Relaxed structures from a DFT study of Sb on Ge's site in GeSi3 (P-4m2)

They can include metastable forms and reference structures, such as a clean host or a free molecule. Learned potentials proposed many of the starting structures, and made any amorphous part.

A periodic cell (Ge11SbSi36, charge +1), relaxed in r2SCAN:
48
Lattice="-3.8855 -7.7711 -5.4926 3.8855 -7.7711 5.4926 -7.7711 3.8855 5.4926" pbc="T T T"
Si -5.858 -5.824 -2.719
Si -1.95 -11.667 -1.399
Si -5.82 -7.772 -1.397
Si -1.938 -7.771 -1.399
Si -5.815 -3.874 -1.401
Si -1.943 -3.877 -1.397
Ge -7.767 -7.774 0
Ge -3.877 -7.765 0
Ge -7.737 -3.882 0.025
Ge -3.88 -3.89 0.007
Si -3.875 -9.708 1.385
Si -0.016 -9.709 1.388
Si -7.764 -5.839 1.397
Si -3.887 -5.83 1.399
Si -0.017 -5.836 1.387
Si -3.89 -1.951 1.397
Si -7.765 -1.931 1.4
Si 0 -13.477 1.497
Si 0.001 -2.068 1.497
Si -5.821 -9.685 2.716
Si -1.947 -9.711 2.746
Si -5.827 -5.828 2.744
Si -1.949 -5.826 2.743
Si -5.827 -1.944 2.748
Si -9.682 -5.833 2.772
Si -9.681 -1.938 2.773
Si -1.973 -1.947 2.774
Si -5.689 -11.655 3.986
Si 1.813 -7.774 3.982
Si -5.824 -7.768 4.082
Si -1.959 -7.769 4.075
Si -5.829 -3.889 4.078
Si -1.951 -3.897 4.091
Si -5.816 -0.004 4.083
Ge -3.889 -7.772 5.49
Ge -0.035 -7.78 5.5
Ge -7.771 -7.748 5.477
Ge -7.764 -3.886 5.488
Ge -3.894 -3.888 5.487
Ge -0.009 -3.879 5.49
Ge -7.763 -0.023 5.478
Si -3.886 -5.828 6.878
Si 0.007 -5.827 6.871
Si -3.886 -1.95 6.879
Si -5.836 -5.858 8.204
Si -1.935 -5.856 8.21
Si -5.838 -1.916 8.204
Sb -3.883 -3.887 10.978

A periodic cell (Ge23SbSi72, charge +1), relaxed in r2SCAN:
96
Lattice="7.7711 0 -10.9852 3.8855 11.6566 -5.4926 7.7711 3.8855 10.9852" pbc="T T T"
Si 9.714 7.756 -12.376
Si 9.719 11.655 -12.378
Si 13.593 11.654 -12.381
Ge 11.66 7.772 -10.979
Ge 11.658 11.655 -10.975
Si 7.772 5.846 -9.574
Si 11.66 5.831 -9.578
Si 7.786 9.709 -9.598
Si 11.659 9.711 -9.577
Si 15.528 13.59 -9.598
Si 7.773 2.078 -9.492
Si 9.742 1.954 -8.209
Si 9.718 5.831 -8.238
Si 9.716 9.713 -8.239
Si 13.603 9.713 -8.239
Si 13.599 13.597 -8.238
Si 5.966 11.657 -6.987
Si 5.827 3.898 -6.884
Si 9.721 3.901 -6.879
Si 5.841 7.768 -6.892
Si 9.716 7.773 -6.9
Si 13.599 7.77 -6.9
Si 9.741 11.657 -6.902
Si 13.601 11.655 -6.899
Ge 7.773 3.883 -5.487
Ge 11.666 3.889 -5.487
Ge 7.78 7.763 -5.491
Ge 11.657 7.78 -5.501
Ge 15.536 11.647 -5.491
Ge 7.819 11.654 -5.478
Ge 11.67 11.657 -5.487
Si 3.901 1.946 -4.105
Si 7.772 1.941 -4.086
Si 3.886 5.81 -4.083
Si 7.773 5.823 -4.087
Si 11.645 5.84 -4.103
Si 7.776 9.701 -4.091
Si 11.658 9.713 -4.09
Si 15.541 9.705 -4.089
Si 11.656 13.598 -4.089
Si 15.537 13.587 -4.092
Si 3.887 9.576 -3.998
Si 13.591 5.86 -2.774
Si 5.83 1.946 -2.745
Si 5.831 5.828 -2.746
Si 9.714 5.832 -2.745
Si 5.856 9.7 -2.717
Si 9.717 9.713 -2.747
Si 13.599 9.716 -2.748
Si 9.715 13.597 -2.746
Si 13.597 13.599 -2.746
Si 17.458 13.588 -2.72
Si 13.46 3.887 -1.499
Si 1.956 3.89 -1.4
Si 5.828 3.887 -1.404
Si 9.691 3.886 -1.409
Si 5.838 7.755 -1.385
Si 9.71 7.772 -1.404
Si 13.589 7.778 -1.4
Si 9.713 11.655 -1.406
Si 13.595 11.657 -1.406
Ge 3.893 3.892 0.004
Ge 7.762 3.885 0.005
Ge 11.613 3.885 0.017
Sb 15.538 3.886 -0.001
Ge 7.78 7.767 0.012
Ge 11.649 7.776 0.001
Ge 15.544 7.814 -0.018
Ge 7.771 11.647 -0.007
Ge 11.655 11.654 -0.002
Ge 15.538 11.655 -0.006
Si 3.89 1.949 1.401
Si 7.772 5.824 1.407
Si 11.652 5.836 1.402
Si 7.773 9.712 1.405
Si 11.656 9.716 1.404
Si 11.658 13.601 1.392
Si 5.831 5.827 2.748
Si 9.712 5.827 2.749
Si 9.715 9.712 2.745
Si 13.598 9.716 2.747
Si 9.704 13.571 2.716
Si 13.611 13.573 2.719
Si 13.573 5.837 2.773
Si 5.827 3.884 4.085
Si 9.715 3.884 4.086
Si 9.71 7.77 4.087
Si 9.702 11.651 4.09
Ge 7.77 3.884 5.483
Ge 11.653 3.885 5.489
Ge 7.768 7.769 5.489
Ge 11.652 7.772 5.487
Ge 11.656 11.615 5.474
Si 7.772 5.822 6.885
Si 9.725 5.856 8.212
Si 9.711 9.713 8.237

A periodic cell (Ge11SbSi36, charge +1), relaxed in HSE06:
48
Lattice="-3.8855 -7.7711 -5.4926 3.8855 -7.7711 5.4926 -7.7711 3.8855 5.4926" pbc="T T T"
Si -5.858 -5.824 -2.719
Si -1.95 -11.667 -1.399
Si -5.82 -7.772 -1.397
Si -1.938 -7.771 -1.399
Si -5.815 -3.874 -1.401
Si -1.943 -3.877 -1.397
Ge -7.767 -7.774 0
Ge -3.877 -7.765 0
Ge -7.737 -3.882 0.025
Ge -3.88 -3.89 0.007
Si -3.875 -9.708 1.385
Si -0.016 -9.709 1.388
Si -7.764 -5.839 1.397
Si -3.887 -5.83 1.399
Si -0.017 -5.836 1.387
Si -3.89 -1.951 1.397
Si -7.765 -1.931 1.4
Si 0 -13.477 1.497
Si 0.001 -2.068 1.497
Si -5.821 -9.685 2.716
Si -1.947 -9.711 2.746
Si -5.827 -5.828 2.744
Si -1.949 -5.826 2.743
Si -5.827 -1.944 2.748
Si -9.682 -5.833 2.772
Si -9.681 -1.938 2.773
Si -1.973 -1.947 2.774
Si -5.689 -11.655 3.986
Si 1.813 -7.774 3.982
Si -5.824 -7.768 4.082
Si -1.959 -7.769 4.075
Si -5.829 -3.889 4.078
Si -1.951 -3.897 4.091
Si -5.816 -0.004 4.083
Ge -3.889 -7.772 5.49
Ge -0.035 -7.78 5.5
Ge -7.771 -7.748 5.477
Ge -7.764 -3.886 5.488
Ge -3.894 -3.888 5.487
Ge -0.009 -3.879 5.49
Ge -7.763 -0.023 5.478
Si -3.886 -5.828 6.878
Si 0.007 -5.827 6.871
Si -3.886 -1.95 6.879
Si -5.836 -5.858 8.204
Si -1.935 -5.856 8.21
Si -5.838 -1.916 8.204
Sb -3.883 -3.887 10.978

A periodic cell (Ge11SbSi36, net moment 1 μB), relaxed in HSE06:
48
Lattice="-3.8855 -7.7711 -5.4926 3.8855 -7.7711 5.4926 -7.7711 3.8855 5.4926" pbc="T T T"
Si -5.862 -5.816 -2.715
Si -1.959 -11.666 -1.409
Si -5.831 -7.77 -1.404
Si -1.93 -7.768 -1.406
Si -5.806 -3.874 -1.404
Si -1.95 -3.877 -1.405
Ge -3.891 -11.65 0.004
Ge -0.013 -11.633 -0.018
Ge -3.874 -7.764 -0.003
Sb -11.615 -3.888 0.013
Ge -7.724 -3.881 0.027
Ge -3.875 -3.89 0.014
Si -3.878 -9.708 1.389
Si -0.014 -9.717 1.389
Si -7.772 -5.842 1.398
Si -3.89 -5.829 1.402
Si -0.016 -5.829 1.39
Si -3.897 -1.953 1.4
Si -7.775 -1.926 1.399
Si -0.01 -13.454 1.507
Si -0.011 -2.093 1.511
Si -5.822 -9.687 2.711
Si -1.943 -9.717 2.745
Si -5.829 -5.821 2.743
Si -1.946 -5.822 2.743
Si -5.832 -1.95 2.746
Si -9.686 -5.832 2.773
Si -1.979 -1.951 2.776
Si -9.686 -1.935 2.773
Si -5.663 -11.655 3.962
Si 1.838 -7.775 3.991
Si -5.843 -7.767 4.07
Si -1.961 -7.77 4.068
Si -5.812 -3.888 4.077
Si -1.942 -3.895 4.086
Si -5.833 -0.006 4.072
Ge -3.9 -7.771 5.481
Ge -0.024 -7.779 5.499
Ge -7.748 -3.887 5.494
Ge -3.876 -3.891 5.498
Ge -7.774 -0.025 5.477
Ge -3.894 -0.004 5.49
Si -3.894 -5.838 6.881
Si 0.002 -5.826 6.876
Si -3.892 -1.944 6.882
Si -5.835 -5.855 8.209
Si -1.938 -5.854 8.206
Si -5.836 -1.921 8.21

A periodic cell (Ge11SbSi36, charge +1), relaxed in DD-RSH-CAM:
48
Lattice="-3.8855 -7.7711 -5.4926 3.8855 -7.7711 5.4926 -7.7711 3.8855 5.4926" pbc="T T T"
Si -5.858 -5.824 -2.719
Si -1.95 -11.667 -1.399
Si -5.82 -7.772 -1.397
Si -1.938 -7.771 -1.399
Si -5.815 -3.874 -1.401
Si -1.943 -3.877 -1.397
Ge -7.767 -7.774 0
Ge -3.877 -7.765 0
Ge -7.737 -3.882 0.025
Ge -3.88 -3.89 0.007
Si -3.875 -9.708 1.385
Si -0.016 -9.709 1.388
Si -7.764 -5.839 1.397
Si -3.887 -5.83 1.399
Si -0.017 -5.836 1.387
Si -3.89 -1.951 1.397
Si -7.765 -1.931 1.4
Si 0 -13.477 1.497
Si 0.001 -2.068 1.497
Si -5.821 -9.685 2.716
Si -1.947 -9.711 2.746
Si -5.827 -5.828 2.744
Si -1.949 -5.826 2.743
Si -5.827 -1.944 2.748
Si -9.682 -5.833 2.772
Si -9.681 -1.938 2.773
Si -1.973 -1.947 2.774
Si -5.689 -11.655 3.986
Si 1.813 -7.774 3.982
Si -5.824 -7.768 4.082
Si -1.959 -7.769 4.075
Si -5.829 -3.889 4.078
Si -1.951 -3.897 4.091
Si -5.816 -0.004 4.083
Ge -3.889 -7.772 5.49
Ge -0.035 -7.78 5.5
Ge -7.771 -7.748 5.477
Ge -7.764 -3.886 5.488
Ge -3.894 -3.888 5.487
Ge -0.009 -3.879 5.49
Ge -7.763 -0.023 5.478
Si -3.886 -5.828 6.878
Si 0.007 -5.827 6.871
Si -3.886 -1.95 6.879
Si -5.836 -5.858 8.204
Si -1.935 -5.856 8.21
Si -5.838 -1.916 8.204
Sb -3.883 -3.887 10.978

A periodic cell (Ge11SbSi36, net moment 1 μB), relaxed in DD-RSH-CAM:
48
Lattice="-3.8855 -7.7711 -5.4926 3.8855 -7.7711 5.4926 -7.7711 3.8855 5.4926" pbc="T T T"
Si -5.862 -5.816 -2.715
Si -1.959 -11.666 -1.409
Si -5.831 -7.77 -1.404
Si -1.93 -7.768 -1.406
Si -5.806 -3.874 -1.404
Si -1.95 -3.877 -1.405
Ge -3.891 -11.65 0.004
Ge -0.013 -11.633 -0.018
Ge -3.874 -7.764 -0.003
Sb -11.615 -3.888 0.013
Ge -7.724 -3.881 0.027
Ge -3.875 -3.89 0.014
Si -3.878 -9.708 1.389
Si -0.014 -9.717 1.389
Si -7.772 -5.842 1.398
Si -3.89 -5.829 1.402
Si -0.016 -5.829 1.39
Si -3.897 -1.953 1.4
Si -7.775 -1.926 1.399
Si -0.01 -13.454 1.507
Si -0.011 -2.093 1.511
Si -5.822 -9.687 2.711
Si -1.943 -9.717 2.745
Si -5.829 -5.821 2.743
Si -1.946 -5.822 2.743
Si -5.832 -1.95 2.746
Si -9.686 -5.832 2.773
Si -1.979 -1.951 2.776
Si -9.686 -1.935 2.773
Si -5.663 -11.655 3.962
Si 1.838 -7.775 3.991
Si -5.843 -7.767 4.07
Si -1.961 -7.77 4.068
Si -5.812 -3.888 4.077
Si -1.942 -3.895 4.086
Si -5.833 -0.006 4.072
Ge -3.9 -7.771 5.481
Ge -0.024 -7.779 5.499
Ge -7.748 -3.887 5.494
Ge -3.876 -3.891 5.498
Ge -7.774 -0.025 5.477
Ge -3.894 -0.004 5.49
Si -3.894 -5.838 6.881
Si 0.002 -5.826 6.876
Si -3.892 -1.944 6.882
Si -5.835 -5.855 8.209
Si -1.938 -5.854 8.206
Si -5.836 -1.921 8.21
